Relaxed point defects in Ag2HgGeTeSe3 (Cm)

Each is one defect in a periodic cell, named by the atoms that it adds and removes. Nearby atoms may have rearranged, and its site needn't be the most stable one. Unless it was free, the lattice is the bulk crystal's, which may come from another functional.

One interstitial Br atom (Ag12BrGe6Hg6Se18Te6, charge -1), loosely relaxed in r2SCAN+rVV10:
49
Lattice="8.4717 -4.1739 -6.0052 4.3979 -8.3478 6.0854 -4.3979 -8.3478 -6.0854" pbc="T T T"
Hg 6.144 -12.231 -9.072
Ge 1.908 -12.131 -9.076
Se 3.988 -8.931 -8.702
Te 3.929 -12.521 -7.416
Ag 2.993 -7.297 -6.926
Ag 4.139 -14.97 -6.039
Ag 8.481 -6.13 -5.863
Ag -0.07 -10.692 -5.817
Ag 8.437 -10.61 -5.819
Br 5.311 -8.195 -5.707
Ag 4.433 -10.766 -5.516
Se 6.331 -14.161 -4.762
Se 6.244 -18.763 -4.655
Se 2.064 -14.672 -4.479
Se 2.073 -10.171 -4.466
Se 6.307 -5.555 -4.491
Se -2.273 -10.525 -4.442
Se 2.386 -6.378 -4.416
Se 6.554 -10.559 -4.014
Hg 5.838 -16.361 -3.491
Ge 6.385 -12.58 -2.954
Hg 10.509 -12.418 -2.979
Ge 1.979 -8.258 -3.023
Ge 10.527 -8.301 -3.006
Hg 1.918 -3.998 -3.018
Hg 1.943 -12.38 -2.914
Hg 6.13 -7.655 -2.939
Se 4.392 -12.736 -1.656
Se 8.526 -8.472 -1.723
Se 0.041 -8.305 -1.66
Se 4.345 -4.072 -1.659
Te 3.952 -16.843 -1.506
Te -0.343 -4.182 -1.468
Te -0.359 -12.633 -1.381
Te 3.996 -8.418 -1.361
Te 8.361 -13.019 -1.287
Ag 8.558 -10.577 -0.135
Ag 4.798 -14.739 0.046
Ag 4.483 -10.796 0.013
Ag 0.194 -10.325 0.001
Ag 4.417 -6.064 0.014
Ag 0.182 -14.936 0.24
Se 2.477 -14.373 1.338
Se 2.299 -10.533 1.47
Se 6.507 -10.137 1.495
Se 2.209 -6.009 1.519
Ge 2.071 -12.491 2.825
Ge 6.299 -8.266 2.987
Se 4.411 -8.371 4.4

One interstitial Br atom (Ag12BrGe6Hg6Se18Te6, charge +1), relaxed in r2SCAN+rVV10:
49
Lattice="8.4717 -4.1739 -6.0052 4.3979 -8.3478 6.0854 -4.3979 -8.3478 -6.0854" pbc="T T T"
Hg 5.881 -12.509 -9.205
Se 4.218 -8.284 -7.764
Te 3.757 -12.601 -7.467
Ag 0.09 -10.547 -6.161
Ag 4.321 -10.244 -6.129
Ag 4.275 -6.335 -6.056
Ag 4.34 -14.749 -5.638
Se 6.447 -11.156 -4.989
Se 2.151 -10.277 -4.655
Se 1.974 -14.89 -4.649
Se -2.066 -10.593 -4.615
Se 2.071 -6.471 -4.598
Se -2.171 -6.062 -4.602
Se 6.424 -5.841 -4.629
Se 6.554 -18.843 -4.543
Se 6.625 -14.659 -4.532
Br 7.438 -9.417 -3.407
Ge 6.371 -12.724 -3.188
Hg 1.957 -12.58 -3.237
Ge 1.802 -8.406 -3.215
Ge 10.537 -16.704 -3.056
Ge -2.107 -12.461 -3.131
Hg 1.759 -4.176 -3.1
Ge 6.226 -3.989 -3.114
Hg 10.551 -12.487 -2.967
Hg 6.14 -16.759 -2.906
Hg 5.342 -7.395 -2.949
Se 4.393 -12.426 -1.942
Se -0.14 -8.47 -1.913
Se 4.255 -4.101 -1.808
Se 8.85 -8.045 -1.651
Te -0.129 -12.525 -1.452
Te 3.896 -16.535 -1.371
Te 8.27 -12.374 -1.422
Te -0.385 -4.418 -1.401
Te 3.634 -8.63 -1.329
Ag 4.404 -6.165 -0.285
Ag 0.241 -14.914 -0.13
Ag 0.539 -6.803 -0.054
Ag 4.414 -14.101 0.01
Ag 0.371 -10.151 -0.011
Ag 8.936 -10.002 0.004
Ag 0.232 -2.184 0.005
Ag 4.654 -11.003 0.231
Se 2.374 -10.612 1.544
Se 6.737 -10.29 1.539
Se 2.412 -6.053 1.536
Ge 6.373 -8.404 2.961
Se 4.462 -8.558 4.355

One interstitial Br atom (Ag12BrGe6Hg6Se18Te6, atomic moments summing to 0.7 μB), loosely relaxed in r2SCAN+rVV10:
49
Lattice="8.4717 -4.1739 -6.0052 4.3979 -8.3478 6.0854 -4.3979 -8.3478 -6.0854" pbc="T T T"
Ge 2.009 -12.341 -9.152
Hg 6.267 -12.514 -8.957
Te 3.955 -12.338 -7.401
Ag 3.465 -9.724 -6.746
Ag 4.4 -14.701 -6.013
Ag 4.599 -6.403 -5.986
Ag 0.008 -10.634 -5.827
Ag 8.672 -10.721 -5.642
Se 6.333 -11.622 -5.128
Br 5.572 -8.919 -4.99
Se 2.127 -14.886 -4.651
Se 6.532 -18.913 -4.628
Se 2.283 -6.504 -4.648
Se -2.067 -6.109 -4.569
Se 6.468 -14.838 -4.484
Se -2.264 -10.553 -4.549
Se 2.208 -10.318 -4.546
Se 6.615 -5.863 -4.436
Ge 6.366 -12.868 -3.151
Ge 2.068 -8.373 -3.175
Hg 1.946 -12.695 -3.141
Hg 10.537 -12.679 -3.079
Ge 10.585 -8.29 -3.062
Hg 1.965 -4.384 -3.014
Hg 5.952 -16.998 -2.924
Hg 6.285 -7.686 -2.505
Se 8.631 -16.156 -2.137
Se 4.41 -12.584 -1.852
Se 4.402 -3.944 -1.792
Se 0.2 -8.291 -1.731
Se 8.685 -8.37 -1.614
Te -0.253 -12.357 -1.504
Te 8.317 -12.482 -1.436
Te -0.259 -4.356 -1.414
Te 3.825 -16.669 -1.29
Te 3.909 -8.244 -1.287
Ag 4.736 -10.645 -0.19
Ag 0.158 -1.983 -0.186
Ag 0.308 -14.632 -0.058
Ag 4.464 -5.782 -0.012
Ag 4.546 -14.298 0.084
Ag 8.689 -10.243 0.201
Ag 0.264 -10.136 0.168
Se 2.513 -10.647 1.375
Se 6.538 -10.334 1.632
Se 2.354 -6.038 1.572
Ge 2.209 -12.51 2.879
Ge 6.342 -8.378 2.974
Se 4.417 -8.264 4.34
